Relaxed structures: amorphous SiO2/HfO2 with an oxide layer of 75% Pb and 25% Nb

Each slab has the added oxide between SiO2 below and HfO2 above. Learned potentials melted, quenched and relaxed it. DFT then relaxed only its middle, for up to 12 steps.

A slab (Hf24Nb2O107Pb6Si24), relaxed in r2SCAN:
163
Lattice="10.5 0 0 0 10.5 0 0 0 30" pbc="T T F"
O 5.676 0.878 5.33
O 5.989 3.707 5.463
O 4.788 8.552 5.546
O 7.83 5.786 5.738
O 5.156 6.067 6.093
Si 5.198 10.013 6.15
Si 5.959 2.256 6.213
Si 6.423 5.077 6.239
O -0.001 6.681 6.185
O 2.629 6.923 6.225
Si 4.192 7.309 6.452
O 2.158 2.069 6.607
O 1.403 4.589 6.602
Si 8.938 6.659 6.593
O 8.448 8.192 6.586
O 8.978 0.225 6.821
O 7.445 2.252 6.836
O 3.774 10.405 6.819
Si 1.363 6.176 6.925
O 10.113 2.678 7.128
O 6.44 9.789 7.171
O 4.737 2.256 7.313
Si 1.163 3.161 7.289
Si 3.377 1.341 7.403
Si 8.837 1.728 7.433
Si 8.029 9.513 7.379
O 6.666 4.734 7.833
O 8.926 6.031 8.103
O 4.245 7.67 8.05
O 1.363 6.406 8.553
O 6.693 7.176 8.674
O 1.645 3.34 8.844
Si 7.486 5.762 8.787
O 2.813 1.052 8.9
O 8.643 1.626 9.041
O 8.263 9.516 8.989
Si 5.213 7.354 9.291
Si 2.633 2.436 9.774
Si 8.44 0.285 9.972
O 4.674 5.912 9.956
Si 1.319 7.209 9.979
O 3.933 3.344 10.075
O 0.359 8.507 10.057
O 7.785 5.188 10.241
Pb 9.643 4.046 10.433
O 5.198 8.44 10.47
O 2.724 7.762 10.553
O 9.732 0.118 10.894
O 7.241 0.486 11.001
Si 4.182 4.718 10.952
O 0.7 6.09 10.998
O 1.934 1.947 11.134
O 3.565 10.318 11.057
Si 3.826 8.73 11.308
Si 0.025 9.326 11.452
O 2.781 4.904 11.787
Si 2.494 0.643 11.924
O 5.331 4.471 12.038
O 1.305 10.089 12.17
Si 1.311 5.359 12.371
Si 7.059 0.9 12.559
O 7.058 2.533 12.562
O 0.101 4.245 12.582
O 10.049 8.383 12.634
O 3.809 8.413 12.877
O 5.705 0.246 13.05
Si 6.117 3.7 13.211
O 3.096 1.125 13.312
O 8.309 0.466 13.571
O 1.422 6.206 13.722
O 7.043 4.699 14.054
Pb 1.286 8.405 14.105
O 4.998 2.958 14.156
Pb 9.218 4.634 14.445
Si 3.817 1.915 14.508
Pb 5.234 9.246 14.457
Si 8.318 0.877 15.147
O 2.595 2.776 15.177
O 8.801 2.455 15.311
O 4.292 0.779 15.588
O 6.851 0.546 15.742
O 9.357 0.268 16.265
O 0.391 8.131 16.584
O 1.493 0.548 16.672
Pb 5.346 5.921 16.73
Nb 2.077 2.236 16.933
O 0.518 3.293 16.945
Pb 1.379 6.128 16.979
Hf 5.59 1.118 17.234
O 7.011 7.55 17.178
O 3.521 7.244 17.312
Hf 9.264 2.408 17.365
O 3.993 2.651 17.388
O 7.229 2.522 17.505
Hf 0.142 9.73 17.59
O 4.386 10.351 18.447
O 6.784 10.294 18.543
O 9.804 1.092 18.742
Nb 7.337 8.407 18.741
O 8.901 4.061 18.809
O 2.418 4.582 18.755
O 5.565 4.833 18.882
Hf 3.601 8.498 18.874
O 9.164 9.067 18.933
O 1.789 9.443 18.901
O 2.047 1.902 19.008
O 5.488 2.066 19.216
Hf 3.702 3.092 19.421
Hf 7.074 3.301 19.41
O 5.533 7.924 19.446
O 0.339 6.474 19.462
O 7.702 6.858 19.932
O 3.467 6.938 20.239
Hf 9.244 5.495 20.264
Hf 8.924 0.207 20.372
Hf 2.156 0.388 20.398
Hf 5.516 0.359 20.352
Hf 1.939 5.596 20.363
O 7.574 1.724 20.519
Hf 5.482 6.09 20.451
O 3.776 1.627 20.841
O 3.79 9.618 20.841
O 3.895 4.51 20.928
O 7.247 4.613 20.935
O 7.241 9.606 20.903
O 0.323 4.414 20.978
O 0.303 10.173 20.96
O 2.054 0.414 22.545
O 5.554 0.418 22.546
O 9.047 0.419 22.546
O 2.055 5.664 22.544
O 5.553 5.667 22.544
O 9.046 5.668 22.545
O 2.059 3.138 22.736
O 5.559 3.141 22.742
O 9.058 3.142 22.742
O 2.059 8.389 22.738
O 5.56 8.391 22.742
O 9.057 8.393 22.742
Hf 0.309 4.255 23.028
Hf 3.808 4.256 23.029
Hf 7.307 4.258 23.031
Hf 0.309 9.505 23.029
Hf 3.81 9.505 23.03
Hf 7.307 9.508 23.033
Hf 2.059 1.669 24.129
Hf 5.559 1.67 24.131
Hf 9.057 1.672 24.131
Hf 2.059 6.918 24.127
Hf 5.559 6.918 24.13
Hf 9.057 6.921 24.13
O 0.305 0.376 24.498
O 3.809 0.375 24.501
O 7.304 0.379 24.506
O 0.305 5.626 24.497
O 3.808 5.625 24.5
O 7.303 5.628 24.503
O 0.311 2.817 24.555
O 3.807 2.817 24.556
O 7.31 2.82 24.557
O 0.311 8.066 24.554
O 3.808 8.067 24.556
O 7.31 8.07 24.558

A slab (Hf24Nb2O107Pb6Si24), relaxed in r2SCAN:
163
Lattice="10.5 0 0 0 10.5 0 0 0 29" pbc="T T F"
O 8.543 4.627 5.043
O 1.223 1.496 5.074
O 0.797 4.043 5.067
O 10.306 6.548 5.065
O 5.775 4.204 5.304
O 3.434 2.932 5.358
O 0.224 9.252 5.403
Si 10.056 5 5.547
Si 1.808 2.898 5.683
Si 1.114 0.074 5.855
Si 7.151 4.893 5.867
O 6.842 6.506 5.899
O 2.092 7.518 5.895
Si 0.482 7.724 5.947
O 2.669 10.062 5.909
O 4.549 8.046 6.205
Si 4.738 3.371 6.261
Si 3.081 8.616 6.543
Si 5.918 7.465 6.836
O 5.706 2.26 7.031
O 0.391 0.531 7.223
O 10.038 4.964 7.178
O 1.788 3.089 7.32
O 7.397 4.171 7.314
O 6.677 8.809 7.318
O 8.363 1.619 7.409
O 4.088 4.281 7.457
O 0.072 7.45 7.523
Si 7.131 2.637 7.798
Si 9.507 0.617 8.031
O 5.611 6.534 8.128
O 2.691 8.867 8.108
O 8.942 9.605 8.136
Si 2.647 4.184 8.193
O 1.87 5.605 8.182
Si 0.286 5.98 8.203
Si 7.537 9.067 8.664
O 6.674 2.648 9.331
O 7.731 7.565 9.31
O 9.798 1.01 9.572
Si 6.341 6.747 9.572
Si 2.688 9.576 9.582
O 1.853 0.489 9.671
O 10.322 5.669 9.715
O 0.719 3.102 9.782
O 3.13 4.063 9.79
O 4.222 10.001 9.83
O 6.811 9.969 9.787
Si 0.703 1.497 10.201
O 8.734 3.734 10.202
O 6.62 5.298 10.191
Si 7.158 3.783 10.355
Si 10.222 4.229 10.448
O 5.497 7.766 10.552
Si 5.49 9.434 10.624
O 2.231 8.55 10.74
Si 3.09 4.596 11.343
O 2.329 6.024 11.477
O 0.635 1.547 11.82
O 6.675 3.248 11.787
Si 1.636 7.48 11.838
O 0.066 7.492 11.882
O 4.565 4.811 11.999
O 10.472 4.167 12.054
O 5.549 9.976 12.124
O 2.413 3.443 12.287
Si 0.913 2.93 12.683
Pb 7.329 0.609 12.839
Si 5.859 4.244 12.804
Pb 8.799 7.268 13.304
O 6.855 5.414 13.358
O 2.18 7.912 13.369
Pb 5.036 8.004 13.89
O 5.649 3.392 14.125
O 7.261 9.034 14.093
O 0.535 2.696 14.2
Si 1.559 7.816 14.901
O 10.475 7.462 15.003
O 6.94 1.005 15.095
Pb 0.075 4.836 15.323
O 5.118 6.156 15.342
O 2.809 3.834 15.375
Hf 6.809 4.866 15.413
Pb 4.191 1.957 15.611
O 2.333 6.509 15.577
O 8.107 6.463 15.648
O 1.932 9.1 15.78
Nb 6.974 9.848 15.873
Pb 9.922 1.232 16.033
O 8.457 3.754 15.981
O 5.229 9.054 15.966
Nb 3.659 5.23 16.124
O 5.314 3.863 16.441
O 8.791 9.426 16.395
Hf 8.936 7.559 17.125
O 0.605 0.249 17.644
O 9.943 5.515 17.606
O 6.536 0.005 17.725
O 6.935 7.854 17.742
O 3.885 2.365 17.849
Hf 1.853 9.207 17.814
O 6.919 5.163 17.921
O 3.587 10.3 17.941
Hf 8.652 3.923 18.032
O 3.702 5.064 18.004
O 9.912 2.432 18.147
O 0.437 7.786 18.159
O 3.334 7.765 18.214
Hf 5.135 8.949 18.215
O 7.167 2.608 18.45
Hf 5.336 3.608 18.504
O 8.767 7.425 19.319
Hf 6.901 0.931 19.518
Hf 0.222 1.075 19.47
Hf 3.457 1.198 19.468
Hf 10.453 6.267 19.468
Hf 6.991 6.5 19.458
Hf 3.622 6.319 19.563
O 1.792 2.227 19.741
O 5.314 7.551 19.731
O 8.77 0.228 19.916
O 8.83 4.899 19.928
O 1.776 5.532 19.943
O 1.746 10.095 19.895
O 5.298 10.15 19.949
O 5.218 2.21 19.971
O 5.274 5.038 20.007
O 0.015 0.959 21.631
O 3.522 0.955 21.626
O 7.027 0.956 21.626
O 0.025 6.211 21.64
O 3.531 6.21 21.632
O 7.026 6.208 21.635
O 0.022 3.685 21.829
O 3.526 3.682 21.817
O 7.025 3.681 21.826
O 0.02 8.93 21.832
O 3.521 8.93 21.825
O 7.025 8.928 21.828
Hf 1.776 4.801 22.116
Hf 5.276 4.799 22.114
Hf 8.773 4.8 22.122
Hf 1.771 10.047 22.115
Hf 5.274 10.044 22.109
Hf 8.771 10.048 22.116
Hf 0.021 2.212 23.216
Hf 3.523 2.212 23.208
Hf 7.022 2.208 23.212
Hf 0.022 7.463 23.226
Hf 3.524 7.461 23.219
Hf 7.023 7.46 23.222
O 1.771 0.92 23.583
O 5.274 0.916 23.578
O 8.769 0.917 23.589
O 1.776 3.36 23.638
O 5.27 3.358 23.639
O 8.771 3.359 23.646
O 1.781 6.169 23.59
O 5.274 6.166 23.591
O 8.772 6.168 23.597
O 1.772 8.612 23.646
O 5.273 8.61 23.642
O 8.771 8.611 23.65

A slab (Hf24Nb2O107Pb6Si24), relaxed in r2SCAN:
163
Lattice="10.5 0 0 0 10.5 0 0 0 30" pbc="T T F"
O 5.078 5.465 5.433
O 4.267 8.167 5.38
O 4.216 2.88 5.508
O 3.462 0.288 5.622
O 9.48 2.924 5.82
O 1.594 2.156 5.902
O 6.843 3.628 5.872
O 1.657 8.867 6.019
Si 5.261 3.991 6.133
Si 5.203 6.975 6.059
Si 3.259 9.254 6.13
Si 3.172 1.799 6.179
O 6.788 7.422 6.161
O 10.28 0.239 6.255
O 8.656 5.58 6.342
Si 8.335 3.964 6.447
O 9.494 8.159 6.391
Si 0.085 1.847 6.451
Si 0.212 9.227 6.742
Si 8.275 7.118 6.823
O 4.516 6.729 7.498
O 4.916 3.97 7.745
O 3.715 9.208 7.7
O 3.427 1.845 7.79
O 8.313 3.641 8.027
O 0.013 2.103 8.052
O 8.092 7.309 8.443
O 0.502 9.185 8.36
Si 3.869 7.798 8.498
Si 4.4 2.756 8.718
Si 9.313 2.744 8.921
O 2.362 7.375 8.926
O 5.733 1.923 9.113
Si 1.012 8.122 9.464
O 8.346 1.587 9.551
O 10.304 7.066 9.749
O 4.853 7.725 9.758
Si 8.705 7.297 9.94
O 3.631 3.338 9.99
Si 6.891 1.815 10.195
O 10.083 3.495 10.184
O 7.982 6.116 10.816
O 1.238 8.997 10.811
O 8.456 8.655 10.853
O 6.841 3.226 11.007
O 6.471 0.641 11.225
Si 4.453 7.5 11.304
O 3.548 1.123 11.417
Si 3.327 2.734 11.46
Si 0.339 3.786 11.643
O 3.352 6.364 11.574
O 0.906 5.332 11.669
O 3.894 8.942 11.7
O 1.784 2.952 11.818
O 5.826 7.168 12.072
Si 7.192 6.343 12.227
O 4.538 3.353 12.425
Si 1.096 8.982 12.428
Si 3.615 10.341 12.389
Si 6.184 3.455 12.456
Si 8.542 8.861 12.478
Si 2.06 6.068 12.559
Si 6.397 0.578 12.842
O 9.907 3.481 12.911
O 6.783 4.918 12.925
O 10.055 9.309 12.885
O 1.457 7.527 12.977
O 2.114 10.125 13.041
O 8.145 7.373 13.104
O 7.574 9.985 13.185
O 4.922 0.087 13.34
O 6.645 2.141 13.38
O 2.485 5.261 13.86
Pb 9.807 4.903 14.819
Pb 0.16 1.446 15.248
O 7.81 4.078 15.513
O 5.687 1.208 15.795
O 8.627 1.04 15.921
Pb 3.72 2.07 15.904
O 2.002 7.588 15.917
Pb 2.968 5.525 16.105
O 8.12 6.64 16.201
O 3.281 10.35 16.151
Hf 7.182 2.276 16.276
Nb 6.697 5.503 16.431
O 5.207 6.645 16.406
Pb 8.079 8.947 16.413
O 0.055 3.461 16.512
O 5.512 3.832 16.664
O 0.544 10.166 16.735
Nb 2.193 9.103 16.858
Pb 5.279 0.076 18.295
O 6.782 2.179 18.263
O 6.69 5.431 18.349
O 3.694 8.515 18.272
O 6.622 8.55 18.253
O 1.328 1.779 18.427
O 3.941 2.197 18.361
O 1.342 5.453 18.4
O 9.241 8.773 18.458
O 9.339 1.821 18.587
Hf 0.113 3.562 18.584
O 9.336 5.341 18.584
O 4.106 5.355 18.642
O 1.232 8.744 18.618
Hf 0.083 0.159 18.825
Hf 5.309 3.636 18.807
Hf 5.262 7.103 18.78
Hf 0.077 7.001 18.98
O 6.867 0.107 20.023
Hf 2.683 1.846 19.99
Hf 7.95 1.868 20.04
Hf 7.851 8.836 20.015
O 1.528 3.6 20.135
Hf 2.639 5.307 20.057
Hf 7.97 5.305 20.094
Hf 2.685 8.855 20.129
O 1.507 0.09 20.259
O 6.753 3.642 20.28
O 6.73 7.051 20.272
O 3.996 0.052 20.407
O 1.501 7.038 20.41
O 9.318 0.032 20.488
O 4.043 3.568 20.517
O 9.31 3.599 20.467
O 9.287 7.087 20.521
O 4.07 7.197 20.483
O 2.899 1.84 22.17
O 8.148 1.837 22.17
O 2.899 5.338 22.172
O 8.146 5.339 22.172
O 2.898 8.839 22.169
O 8.149 8.835 22.169
O 0.178 1.836 22.37
O 5.426 1.84 22.371
O 0.176 5.334 22.371
O 5.426 5.342 22.37
O 0.177 8.837 22.367
O 5.427 8.84 22.368
Hf 4.316 0.089 22.655
Hf 9.567 0.087 22.654
Hf 4.316 3.59 22.654
Hf 9.565 3.585 22.656
Hf 4.315 7.091 22.655
Hf 9.566 7.086 22.654
Hf 1.654 1.835 23.757
Hf 6.901 1.838 23.757
Hf 1.652 5.334 23.757
Hf 6.901 5.339 23.758
Hf 1.651 8.835 23.756
Hf 6.904 8.838 23.756
O 2.95 0.087 24.128
O 8.199 0.09 24.126
O 2.95 3.587 24.128
O 8.196 3.587 24.126
O 2.95 7.089 24.128
O 8.2 7.09 24.129
O 0.508 0.085 24.181
O 5.758 0.088 24.181
O 0.508 3.584 24.182
O 5.756 3.591 24.183
O 0.509 7.085 24.179
O 5.759 7.092 24.181

A slab (Hf24Nb2O107Pb6Si24), relaxed in r2SCAN:
163
Lattice="10.5 0 0 0 10.5 0 0 0 30" pbc="T T F"
O 6.141 0.869 5.368
O 5.346 5.989 5.546
O 4.824 8.987 5.489
O 6.362 3.542 5.595
O 8.602 1.873 5.655
O 3.577 0.885 5.989
Si 7.016 2.098 5.995
Si 4.957 0.007 6.096
O 0.947 1.643 6.129
O 10.083 3.88 6.118
O 1.465 5.712 6.223
O 9.335 6.486 6.179
Si 5.143 7.518 6.156
Si 9.977 2.309 6.464
Si 5.979 4.816 6.525
O 6.708 7.78 6.636
Si 10.425 5.354 6.675
Si 2.174 0.802 6.809
O 1.809 9.721 6.781
O 3.753 7.246 7.019
Si 7.979 6.825 7.055
O 7.331 5.355 7.244
Si 2.366 6.455 7.373
O 6.782 2.084 7.608
O 5.356 10.391 7.694
O 5.014 4.557 7.805
O 1.222 7.476 7.919
O 9.706 1.882 8.01
Si 1.21 9.049 8.128
O 10.347 5.186 8.29
O 2.41 1.189 8.405
O 8.545 7.534 8.374
O 10.334 9.829 8.404
Si 6.513 0.741 8.465
O 2.702 5.34 8.5
O 7.905 10.429 8.483
Si 9.359 0.531 8.845
Si 4.13 4.897 9.121
O 2.032 9.431 9.499
Si 2.398 0.479 9.874
O 6.114 1.171 9.943
Si 0.099 5.075 9.918
O 4.634 6.194 9.942
Si 8.374 7.133 9.938
O 4.113 3.593 10.069
O 7.196 6.046 10.222
O 10.184 3.552 10.326
O 9.419 1.01 10.393
O 9.681 6.335 10.477
O 3.777 0.32 10.701
O 1.411 1.414 10.766
O 1.476 5.309 10.755
O 7.949 8.444 10.814
Si 10.447 2.106 11.047
Si 5.808 6.095 11.034
Si 5.232 0.762 11.218
Si 4.437 3.577 11.678
O 5.609 4.72 11.87
O 5.801 7.43 11.969
O 6.032 10.059 11.99
O 5.035 2.12 12.108
Si 6.928 8.683 12.091
Si 1.96 5.188 12.33
O 3.077 3.966 12.427
O 10.186 2.311 12.625
O 2.593 6.531 12.873
O 0.635 4.709 13.177
Pb 8.433 6.135 13.462
O 7.693 8.428 13.46
Si 0.174 3.274 13.887
Pb 4.225 7.405 14.148
O 5.494 5.567 14.478
O 1.339 2.557 14.649
O 9.394 3.671 14.821
Pb 6.383 1.35 15.081
O 4.67 2.774 15.559
O 8.672 6.189 15.657
O 7.157 3.333 15.864
Nb 5.465 4.483 15.955
O 5.772 8.714 15.996
Pb 8.084 8.995 16.276
Pb 2.468 2.848 16.459
Nb 8.697 4.498 16.488
Pb 1.565 8.963 16.467
O 3.842 5.005 16.818
O 7.063 0.423 16.948
O 3.6 10.267 16.925
O 0.005 10.424 16.936
O 6.755 5.364 17.125
Si 4.642 8.957 17.102
O 10.485 4.706 17.162
O 3.64 7.684 17.264
O 8.419 4.079 18.496
Hf 3.535 5.957 18.616
O 5.241 9.441 18.583
O 8.607 9.385 18.629
O 1.573 6.89 18.689
O 1.788 9.516 18.728
O 1.697 1.544 18.811
Hf 10.411 0.2 18.866
O 5.21 1.489 18.873
O 8.76 1.453 18.868
O 8.773 6.612 18.92
O 5.4 6.872 18.895
Hf 3.428 0.337 19.046
Hf 7.027 0.305 18.961
Hf 0.101 5.531 19.036
O 2.121 4.457 19.246
Hf 6.92 5.492 19.208
O 4.932 4.446 19.282
Hf 1.586 2.863 20.344
Hf 8.711 2.88 20.279
Hf 8.716 8.144 20.29
Hf 1.706 8.189 20.309
Hf 5.343 2.847 20.358
O 10.367 4.072 20.392
Hf 5.258 8.22 20.366
O 10.431 9.314 20.421
O 6.951 9.357 20.495
O 3.538 9.485 20.536
O 7.053 4.059 20.638
O 6.994 1.559 20.749
O 3.453 1.875 20.733
O 3.442 6.875 20.664
O 10.474 1.587 20.786
O 0.053 6.823 20.798
O 6.995 6.838 20.834
O 1.729 8.008 22.449
O 5.224 8.011 22.449
O 8.732 8.009 22.447
O 1.73 2.759 22.454
O 5.224 2.762 22.452
O 8.732 2.759 22.451
O 1.733 0.232 22.644
O 5.232 0.236 22.643
O 8.733 0.234 22.645
O 1.735 5.481 22.645
O 5.232 5.485 22.644
O 8.734 5.483 22.639
Hf 3.482 1.353 22.937
Hf 6.983 1.351 22.935
Hf 10.484 1.35 22.937
Hf 3.482 6.602 22.936
Hf 6.984 6.601 22.93
Hf 10.485 6.6 22.932
Hf 1.733 4.016 24.038
Hf 5.232 4.018 24.035
Hf 8.734 4.017 24.032
Hf 1.732 9.264 24.034
Hf 5.232 9.267 24.033
Hf 8.733 9.263 24.032
O 3.482 2.726 24.409
O 6.982 2.726 24.403
O 10.483 2.723 24.407
O 3.48 7.975 24.405
O 6.983 7.975 24.398
O 10.482 7.972 24.401
O 3.485 5.168 24.465
O 6.986 5.167 24.459
O 10.482 5.166 24.461
O 3.484 10.417 24.463
O 6.982 10.415 24.462
O 10.483 10.414 24.464

A slab (Hf24Nb2O107Pb6Si24), relaxed in r2SCAN:
163
Lattice="10.5 0 0 0 10.5 0 0 0 30" pbc="T T F"
O 1.266 4.502 5.374
O 0.423 7.21 5.482
O 9.204 5.132 5.551
O 2.024 1.841 5.699
O 6.231 4.824 5.739
O 7.524 7.031 5.807
O 1.295 9.807 5.767
Si 0.225 5.643 5.938
O 9.134 9.117 5.922
O 6.347 9.361 5.888
O 3.734 3.728 6.083
Si 7.704 5.474 6.145
Si 2.143 3.384 6.203
Si 0.193 8.676 6.207
O 3.873 10.435 6.291
Si 2.305 0.413 6.433
Si 7.675 8.526 6.369
Si 4.957 4.532 6.767
Si 5.14 9.681 6.964
O 4.251 5.845 7.406
O 0.579 5.734 7.532
O 1.551 3.405 7.745
O 7.866 5.01 7.694
O 4.654 8.32 7.703
O 0.396 8.59 7.799
O 2.048 0.667 8.016
O 5.615 3.677 7.984
O 7.579 8.41 7.994
O 5.914 10.472 8.166
O 7.849 2.363 8.433
Si 7.139 3.821 8.513
Si 4.088 7.032 8.493
Si 1.022 4.642 8.657
O 2.556 7.418 8.843
Si 7.001 9.549 8.989
Si 1.189 8.236 9.147
O 8.225 0.008 9.477
Si 2.395 0.247 9.566
O 10.209 4.66 9.648
O 2.209 4.902 9.746
O 4.892 6.543 9.776
Si 7.84 1.527 9.872
O 0.145 7.317 9.943
O 3.846 10.061 9.89
O 1.373 9.576 9.998
O 7.078 4.321 10.068
O 6.243 8.977 10.286
O 6.289 1.541 10.357
O 2.181 1.511 10.514
Si 10.139 5.981 10.652
Si 4.854 9.422 11.002
O 8.625 6.219 11.123
O 8.667 2.029 11.202
Si 2.118 4.981 11.388
Si 7.409 5.187 11.395
Si 4.714 6.56 11.386
O 4.302 2.524 11.699
Si 5.56 1.544 11.796
O 0.742 5.727 11.826
O 4.354 8.093 11.769
Si 2.739 2.123 11.912
O 3.49 5.649 11.872
O 6.119 5.995 11.957
O 5.088 0.033 12.145
O 1.954 3.534 12.066
O 7.956 4.194 12.55
Si 8.092 2.587 12.653
O 6.607 1.995 12.923
O 2.513 1.296 13.246
O 8.947 2.182 13.948
O 2.578 7.399 14.008
Pb 1.503 2.839 14.721
Pb 2.221 9.741 14.819
O 2.833 4.661 15.065
Nb 2.357 6.403 15.448
Si 8.904 2.169 15.606
O 0.392 5.951 15.769
O 10.162 1.239 16.018
O 4.133 9.479 15.995
O 9.136 3.707 16.162
O 2.385 1.361 16.433
O 7.509 1.804 16.353
Pb 6.33 6.528 16.619
O 3.984 6.56 16.61
Pb 4.802 0.999 16.697
O 1.903 8.087 16.677
O 6.224 4.448 17.116
Nb 10.383 4.937 17.262
O 1.087 3.607 17.479
Pb 10.273 8.375 17.606
Hf 0.825 1.486 17.733
Hf 3.762 8.401 17.673
Hf 7.492 3.145 17.954
Pb 4 4.148 17.97
O 8.78 4.813 18.392
O 0.892 10.125 18.439
O 9.325 2.011 18.504
O 0.631 6.308 18.451
O 4.835 10.03 18.534
O 5.333 7.304 18.551
O 5.769 2.304 18.907
O 2.678 8.393 19.413
O 1.841 1.716 19.537
O 8.743 7.087 19.664
O 8.617 10.17 19.735
O 2.268 4.816 19.761
O 5.255 4.814 19.779
O 7.716 3.362 20.196
Hf 1.717 6.75 20.255
Hf 8.972 1.634 20.408
Hf 8.923 5.105 20.447
Hf 5.482 6.733 20.443
Hf 1.724 10.148 20.356
Hf 5.514 10.25 20.406
O 10.246 3.336 20.728
O 0.427 8.504 20.67
O 6.502 8.563 20.739
Hf 5.623 3.172 20.809
Hf 1.81 3.292 20.847
Hf 8.838 8.625 20.816
O 3.647 0.087 21.067
O 6.882 1.105 21.148
O 0.134 0.694 21.218
O 3.756 2.815 21.164
O 7.141 5.839 21.224
O 0.134 5.922 21.219
O 3.618 6.573 21.178
O 1.866 4.582 22.773
O 5.37 4.574 22.776
O 8.866 4.577 22.773
O 1.861 9.828 22.773
O 5.368 9.825 22.778
O 8.858 9.828 22.776
O 5.367 1.849 22.982
O 1.867 1.853 22.975
O 8.864 1.853 22.977
O 1.865 7.105 22.959
O 5.364 7.099 22.966
O 8.862 7.102 22.963
Hf 0.113 0.738 23.262
Hf 3.614 0.738 23.269
Hf 7.115 0.736 23.27
Hf 0.113 5.987 23.251
Hf 3.612 5.986 23.257
Hf 7.114 5.983 23.257
Hf 1.867 3.324 24.359
Hf 5.368 3.321 24.363
Hf 8.868 3.324 24.361
Hf 1.863 8.569 24.352
Hf 5.365 8.566 24.357
Hf 8.863 8.567 24.355
O 0.115 4.613 24.724
O 3.614 4.612 24.729
O 7.118 4.611 24.731
O 0.109 9.858 24.727
O 3.609 9.857 24.731
O 7.112 9.855 24.736
O 0.118 2.172 24.79
O 3.616 2.172 24.795
O 7.118 2.17 24.798
O 0.114 7.417 24.779
O 3.611 7.417 24.783
O 7.113 7.415 24.783

A slab (Hf24Nb2O107Pb6Si24), relaxed in r2SCAN:
163
Lattice="10.5 0 0 0 10.5 0 0 0 30" pbc="T T F"
O 4.432 2.27 5.363
O 1.666 3.479 5.48
O 6.175 0.134 5.649
O 9.395 3.806 5.708
O 7.003 2.709 5.781
O 8.606 9.774 6.032
Si 5.783 1.675 6.091
Si 3.135 2.977 6.096
O 7.207 5.324 6.323
O 6.801 7.912 6.305
Si 0.353 3.848 6.432
Si 7.929 3.869 6.434
O 0.163 8.031 6.355
Si 7.053 9.508 6.475
O 0.58 0.2 6.589
O 3.737 4.37 6.662
O 2.503 6.864 6.808
Si 10.016 9.482 6.772
O 0.433 5.36 7.048
O 2.725 1.775 7.102
Si 6.63 6.561 7.21
Si 0.928 6.899 7.261
Si 3.577 5.791 7.407
O 5.041 6.431 7.499
Si 1.262 1.297 7.592
O 0.365 2.667 7.578
O 5.627 1.62 7.725
O 8.175 3.65 8.021
O 6.676 9.743 8.048
O 9.646 9.429 8.34
O 7.392 6.573 8.655
Si 6.426 0.661 8.783
O 2.892 5.455 8.839
O 0.65 7.372 8.817
O 1.536 0.612 9.02
O 7.923 1.244 9.045
Si 8.456 2.69 9.41
Si 10.145 8.513 9.53
O 5.633 0.916 10.14
O 9.925 2.117 10.056
Si 3.463 6.061 10.239
Si 8.025 6.418 10.163
O 3.912 7.65 10.184
Si 0.56 0.871 10.337
O 8.981 7.721 10.295
O 9.052 5.154 10.515
O 7.347 3.033 10.612
O 0.094 9.735 10.562
O 4.718 5.215 10.826
Si 6.306 1.91 11.279
O 2.285 5.917 11.32
O 5.952 9.141 11.337
O 6.953 6.295 11.385
Si 4.487 8.461 11.517
O 1.303 1.253 11.687
O 7.298 0.847 12.112
O 0.565 4.296 12.15
Si 9.577 4.996 12.081
Si 5.547 5.86 12.081
O 3.413 9.482 12.109
O 5.105 2.409 12.159
Pb 1.321 8.336 12.338
Si 6.888 9.797 12.498
O 4.763 7.219 12.563
Si 1.884 5.095 12.664
O 8.243 8.968 12.664
O 9.584 6.377 12.921
Pb 3.337 1.235 12.951
O 8.762 4.032 13.115
Pb 9.636 1.751 13.228
O 2.997 4.026 13.172
O 5.46 4.994 13.449
O 1.666 6.219 13.796
O 6.09 9.835 13.916
O 0.185 9.234 13.951
Si 4.199 4.316 14.284
Nb 9.046 8.392 14.331
Hf 8.95 5.372 14.81
O 7.766 6.972 14.801
O 4.672 2.993 15.031
O 9.524 2.102 15.446
O 3.516 5.282 15.421
O 8.325 9.733 15.387
O 10.187 7.098 15.463
O 7.646 4.12 15.612
Pb 4.741 7.199 15.729
O 4.539 0.135 15.807
O 0.147 4.585 15.822
Nb 6.439 10.304 15.787
Hf 1.425 6.182 15.88
O 6.924 1.619 16.064
O 2.09 2.203 16.147
Si 8.165 2.697 16.159
Hf 3.943 1.859 16.491
O 2.625 7.709 16.471
Hf 0.49 2.83 17.147
O 6.306 9.034 17.103
O 8.819 3.063 17.611
Pb 9.819 8.45 17.918
O 0.915 6.536 18.05
O 4.542 6.678 18.115
O 0.422 1.203 18.217
O 4.489 1.727 18.359
O 7.792 0.885 18.536
O 1.304 3.952 18.564
O 7.784 7.218 18.563
Hf 2.677 7.754 18.557
Hf 5.906 7.976 18.882
O 1.47 9.236 18.926
O 4.104 9.186 18.972
O 6.781 4.24 19.434
Hf 8.066 2.692 19.463
Pb 4.549 4.773 19.822
Hf 0.714 5.409 19.834
Hf 0.79 0.325 19.898
Hf 4.562 0.465 19.909
O 9.383 4.295 19.852
Hf 7.976 5.807 20.005
O 9.671 9.44 19.973
O 6.208 9.45 20.192
Hf 7.969 10.355 20.153
O 2.472 6.553 20.257
O 2.675 1.109 20.444
O 9.464 1.514 20.531
O 6.306 1.583 20.521
O 6.095 6.655 20.482
O 9.754 6.726 20.466
O 0.903 0.248 22.122
O 7.911 0.248 22.123
O 4.404 0.252 22.122
O 0.902 5.498 22.123
O 4.401 5.5 22.122
O 7.911 5.499 22.123
O 0.902 2.776 22.319
O 4.399 2.779 22.316
O 7.9 2.776 22.32
O 0.899 8.026 22.322
O 4.399 8.028 22.319
O 7.896 8.025 22.321
Hf 2.65 1.664 22.606
Hf 6.149 1.666 22.607
Hf 9.651 1.663 22.606
Hf 2.648 6.915 22.608
Hf 6.147 6.915 22.609
Hf 9.648 6.913 22.609
Hf 0.902 4.249 23.708
Hf 7.903 4.25 23.707
Hf 4.4 4.25 23.706
Hf 0.9 9.5 23.708
Hf 4.4 9.501 23.707
Hf 7.9 9.499 23.708
O 2.65 0.295 24.079
O 6.152 0.295 24.077
O 9.652 0.293 24.081
O 2.652 3.104 24.132
O 6.148 3.105 24.132
O 9.652 3.103 24.13
O 2.65 5.546 24.081
O 6.151 5.544 24.078
O 9.652 5.544 24.083
O 2.65 8.355 24.133
O 6.146 8.354 24.135
O 9.647 8.353 24.133
